Relaxed surfaces of Sc2Ge2O7 (Fd-3m)

Miller indices refer to the conventional cell with roughly a = 9.6 Å. A slab's termination, or an adsorbate's site, needn't be the most stable one. Unless it was free, the lattice is the bulk crystal's, which may come from another functional.

A (331) slab (20 Ge, 70 O and 20 Sc atoms), relaxed in r2SCAN with the first 43 atoms held:
110
Lattice="6.7933 0 0 3.3966 14.8056 0 0 0 26.2999" pbc="T T F"
Ge 3.397 4.675 11.126
Ge 6.793 4.675 11.126
Ge 5.095 12.078 11.126
Sc 8.492 12.078 11.126
O 1.698 3.909 11.307
O 3.689 10.977 11.687
O 6.501 10.977 11.687
O 5.095 1.572 11.858
O 1.698 1.169 11.953
Sc 0 0 12.229
Sc 3.397 0 12.229
O 3.104 6.167 12.219
O 7.086 6.167 12.219
Ge 1.698 7.403 12.229
Sc 5.095 7.403 12.229
O 3.104 8.639 12.238
O 7.086 8.639 12.238
O 8.492 13.637 12.504
O 5.095 13.234 12.599
O 3.689 3.829 12.77
O 6.501 3.829 12.77
O 8.492 10.896 13.15
Sc 1.698 2.727 13.331
Ge 5.095 2.727 13.331
Ge 3.397 10.13 13.331
Ge 6.793 10.13 13.331
O 5.095 9.364 13.511
O 3.689 1.626 13.891
O 6.501 1.626 13.891
O 1.698 7.026 14.062
O 5.095 6.624 14.157
Sc 3.397 5.455 14.433
Sc 6.793 5.455 14.433
O 3.689 11.622 14.423
O 6.501 11.622 14.423
Ge 5.095 12.858 14.433
Sc 8.492 12.858 14.433
O 3.689 14.094 14.442
O 6.501 14.094 14.442
O 1.698 4.286 14.708
O 5.095 3.883 14.803
O 3.104 9.284 14.974
O 7.086 9.284 14.974
O 1.698 5.616 7.432
O 5.095 5.365 7.6
O 5.095 2.743 7.948
Sc 3.365 4.318 7.986
Sc 6.825 4.318 7.986
O 1.698 3.034 8.143
O 5.095 14.032 8.252
O 8.492 13.561 8.447
O 3.261 7.955 8.464
O 6.929 7.955 8.464
Ge 1.698 6.883 8.78
Sc 5.095 6.912 8.834
Ge 3.404 14.063 8.962
Ge 6.786 14.063 8.962
O 3.582 0.877 9.581
O 6.608 0.877 9.581
Ge 5.095 2.143 9.61
O 3.076 5.612 9.554
O 7.114 5.612 9.554
O 5.095 11.046 9.611
Sc 1.698 2.276 9.898
O 8.492 10.596 9.851
Sc 3.356 9.374 10.038
Sc 6.834 9.374 10.038
O 3.677 3.212 10.052
O 6.513 3.212 10.052
O 8.492 7.836 10.411
O 5.095 8.277 10.444
O 3.552 13.276 10.541
O 6.638 13.276 10.541
O 5.095 5.405 11.054
Sc 5.095 8.392 15.332
O 1.698 1.597 15.397
Ge 8.492 8.233 15.493
Ge 3.377 0.779 15.583
Ge 6.813 0.779 15.583
O 5.095 0.031 15.769
O 3.141 7.065 16.119
O 7.049 7.065 16.119
O 5.095 12.317 16.302
Ge 5.095 3.456 16.524
O 8.492 12.078 16.451
O 3.689 2.324 16.643
O 6.501 2.324 16.643
Sc 1.698 3.45 16.605
O 3.726 4.675 16.843
O 6.464 4.675 16.843
O 8.492 9.323 17.024
O 5.095 9.595 17.038
Sc 3.403 10.969 17.102
Sc 6.787 10.969 17.102
O 3.736 14.677 17.166
O 6.454 14.677 17.166
Sc 8.492 13.676 17.599
Ge 3.312 6.245 17.708
Ge 6.878 6.245 17.708
Ge 5.095 13.49 17.652
O 1.698 5.336 17.931
O 5.095 6.671 18.06
O 3.594 12.6 18.363
O 6.596 12.6 18.363
Sc 5.095 8.708 18.815
Ge 8.492 8.885 18.773
O 3.038 7.532 18.94
O 7.152 7.532 18.94
O 3.215 9.933 18.996
O 6.975 9.933 18.996

A (100) slab (12 Ge, 42 O and 12 Sc atoms), relaxed in r2SCAN:
66
Lattice="6.7933 0 0 0 6.7933 0 0 0 29.3107" pbc="T T F"
O 0.188 4.621 7.04
O 3.208 4.621 7.04
Sc 5.095 4.983 7.491
Ge 1.698 4.908 7.781
O 1.698 6.432 8.615
O 0.148 1.926 8.699
O 3.249 1.926 8.699
O 5.095 6.456 8.718
O 5.095 3.746 9.107
O 1.698 3.945 9.422
Sc 0.008 0.292 9.696
Sc 3.389 0.292 9.696
Ge 3.463 3.267 9.788
Ge 6.727 3.267 9.788
O 3.563 4.73 10.986
O 6.627 4.73 10.986
O 1.698 0.103 11.163
O 3.571 2.1 11.183
O 6.619 2.1 11.183
O 5.095 0.044 11.442
Ge 5.095 5.093 12.123
Sc 1.698 5.223 12.232
Ge 5.095 1.703 12.297
Sc 1.698 1.573 12.48
O 5.095 3.417 13.034
O 1.698 3.443 13.428
O 3.702 5.394 13.42
O 6.488 5.394 13.42
O 3.702 1.38 13.49
O 6.488 1.38 13.49
O 1.698 6.751 13.886
Sc 0 3.508 14.655
Sc 3.397 3.508 14.655
Ge 0 6.76 14.655
Ge 3.397 6.76 14.655
O 5.095 6.751 15.425
O 0.305 1.38 15.821
O 3.091 1.38 15.821
O 5.095 3.443 15.883
O 0.305 5.394 15.89
O 3.091 5.394 15.89
O 1.698 3.417 16.277
Sc 5.095 1.573 16.83
Ge 1.698 1.703 17.013
Sc 5.095 5.223 17.079
Ge 1.698 5.093 17.188
O 1.698 0.044 17.868
O 5.095 0.103 18.148
O 0.174 2.1 18.128
O 3.222 2.1 18.128
O 0.166 4.73 18.324
O 3.23 4.73 18.324
Ge 0.066 3.267 19.523
Ge 3.33 3.267 19.523
Sc 3.405 0.292 19.614
Sc 6.785 0.292 19.614
O 5.095 3.945 19.889
O 1.698 3.746 20.204
O 3.544 1.926 20.611
O 6.646 1.926 20.611
O 1.698 6.456 20.593
O 5.095 6.432 20.695
Ge 5.095 4.908 21.53
Sc 1.698 4.983 21.819
O 3.585 4.621 22.271
O 6.605 4.621 22.271

A (111) slab (32 Ge, 112 O and 32 Sc atoms), relaxed in r2SCAN with the first 76 atoms held:
176
Lattice="13.5866 0 0 -6.7933 11.7663 0 0 0 25.9934" pbc="T T F"
Ge 0 1.961 11.156
Ge 3.397 1.961 11.156
Ge 6.793 1.961 11.156
Ge 10.19 1.961 11.156
Sc -1.698 4.903 11.156
Ge 1.698 4.903 11.156
Sc 5.095 4.903 11.156
Ge 8.492 4.903 11.156
Ge -3.397 7.844 11.156
Ge 0 7.844 11.156
Ge 3.397 7.844 11.156
Ge 6.793 7.844 11.156
Sc -5.095 10.786 11.156
Ge -1.698 10.786 11.156
Sc 1.698 10.786 11.156
Ge 5.095 10.786 11.156
O 1.698 1.318 11.61
O 8.492 1.318 11.61
O 0.293 3.753 11.61
O 3.104 3.753 11.61
O 7.086 3.753 11.61
O 9.897 3.753 11.61
O -1.698 7.202 11.61
O 5.095 7.202 11.61
O -3.104 9.636 11.61
O -0.293 9.636 11.61
O 3.689 9.636 11.61
O 6.501 9.636 11.61
O -0.293 1.792 12.997
O 3.689 1.792 12.997
O 6.501 1.792 12.997
O 10.483 1.792 12.997
O 1.698 5.241 12.997
O 8.492 5.241 12.997
O -3.689 7.675 12.997
O 0.293 7.675 12.997
O 3.104 7.675 12.997
O 7.086 7.675 12.997
O -1.698 11.124 12.997
O 5.095 11.124 12.997
O -1.698 4.903 13.236
O 5.095 4.903 13.236
O -5.095 10.786 13.236
O 1.698 10.786 13.236
Sc 1.698 0.981 13.929
Ge 5.095 0.981 13.929
Sc 8.492 0.981 13.929
Ge 11.888 0.981 13.929
Sc 0 3.922 13.929
Sc 3.397 3.922 13.929
Sc 6.793 3.922 13.929
Sc 10.19 3.922 13.929
Sc -1.698 6.864 13.929
Ge 1.698 6.864 13.929
Sc 5.095 6.864 13.929
Ge 8.492 6.864 13.929
Sc -3.397 9.805 13.929
Sc 0 9.805 13.929
Sc 3.397 9.805 13.929
Sc 6.793 9.805 13.929
O 1.698 2.942 14.622
O 8.492 2.942 14.622
O -1.698 8.825 14.622
O 5.095 8.825 14.622
O 3.689 0.169 14.861
O 6.501 0.169 14.861
O 10.483 0.169 14.861
O 13.294 0.169 14.861
O 5.095 2.604 14.861
O 11.888 2.604 14.861
O 0.293 6.052 14.861
O 3.104 6.052 14.861
O 7.086 6.052 14.861
O 9.897 6.052 14.861
O 1.698 8.487 14.861
O 8.492 8.487 14.861
O 1.698 1.154 7.472
O 0.15 3.835 7.472
O 3.246 3.835 7.472
O 6.98 3.86 7.486
O 10.004 3.86 7.486
O -1.738 7.056 7.486
O 5.134 7.056 7.486
O -3.25 9.675 7.486
O 6.646 9.675 7.486
O 5.086 0.986 7.773
O 11.897 0.986 7.773
O 1.698 6.854 7.773
O 8.492 6.864 7.811
Ge 1.698 2.942 8.235
Ge 8.492 3.225 8.313
Ge -1.944 8.683 8.313
Ge 5.34 8.683 8.313
Sc 0.086 0.09 8.352
Sc 3.311 0.09 8.352
Sc -1.578 2.971 8.352
Sc 4.974 2.971 8.352
Sc 0.035 5.764 8.352
Sc 3.361 5.764 8.352
Sc 6.798 5.886 8.368
Sc 10.185 5.886 8.368
Sc 8.492 8.819 8.368
Sc 6.591 0.117 8.671
Sc 10.392 0.117 8.671
Sc 1.698 8.591 8.671
O 1.698 10.786 8.814
O 7.22 2.025 9.23
O 9.763 2.025 9.23
O -1.685 4.895 9.162
O 5.082 4.895 9.162
O -0.268 8.182 9.23
O 3.665 8.182 9.23
O -1.54 10.385 9.23
O 4.937 10.385 9.23
O -5.095 10.801 9.162
O 0.31 2.14 9.316
O 3.086 2.14 9.316
O 1.698 4.545 9.316
O 8.492 4.629 9.372
O -3.16 7.981 9.372
O 6.556 7.981 9.372
O 3.747 0.164 10.664
O 13.237 0.164 10.664
O 5.128 2.557 10.664
O 11.855 2.557 10.664
O 0.317 6.104 10.664
O 3.08 6.104 10.664
O 6.53 0.152 10.751
O 10.453 0.152 10.751
O 7.076 6.046 10.765
O 9.907 6.046 10.765
O 1.698 8.521 10.751
O 8.492 8.499 10.765
O 1.698 0.854 15.954
O -0.11 3.985 15.954
O 3.506 3.985 15.954
O 6.553 4.095 16.273
O 10.43 4.095 16.273
O -1.728 6.569 16.273
O 5.125 6.569 16.273
O -3.667 9.927 16.273
O 7.063 9.927 16.273
O 8.492 0.636 16.517
O 0.299 9.978 16.517
O 3.098 9.978 16.517
Sc 1.698 2.942 16.617
Ge 6.83 5.904 16.644
Ge 10.153 5.904 16.644
Ge 8.492 8.783 16.644
Ge 6.628 0.095 16.677
Ge 10.355 0.095 16.677
Sc 8.492 2.942 16.703
Ge 1.698 8.634 16.677
Sc -1.698 8.825 16.703
Sc 5.095 8.825 16.703
Ge 0.199 0.061 16.785
Ge 3.197 0.061 16.785
Ge -1.546 3.084 16.785
Ge 4.943 3.084 16.785
Ge -0.047 5.68 16.785
Ge 3.444 5.68 16.785
O 6.46 1.851 17.214
O 10.524 1.851 17.214
O 8.492 5.249 17.236
O 0.263 7.61 17.214
O 3.134 7.61 17.214
O -3.696 7.671 17.236
O 7.093 7.671 17.236
O -1.77 11.13 17.214
O 5.166 11.13 17.214
O -0.216 1.836 17.28
O 3.613 1.836 17.28
O 1.698 5.152 17.28
O -1.194 4.611 17.928
O 4.59 4.611 17.928
O -5.095 11.369 17.928
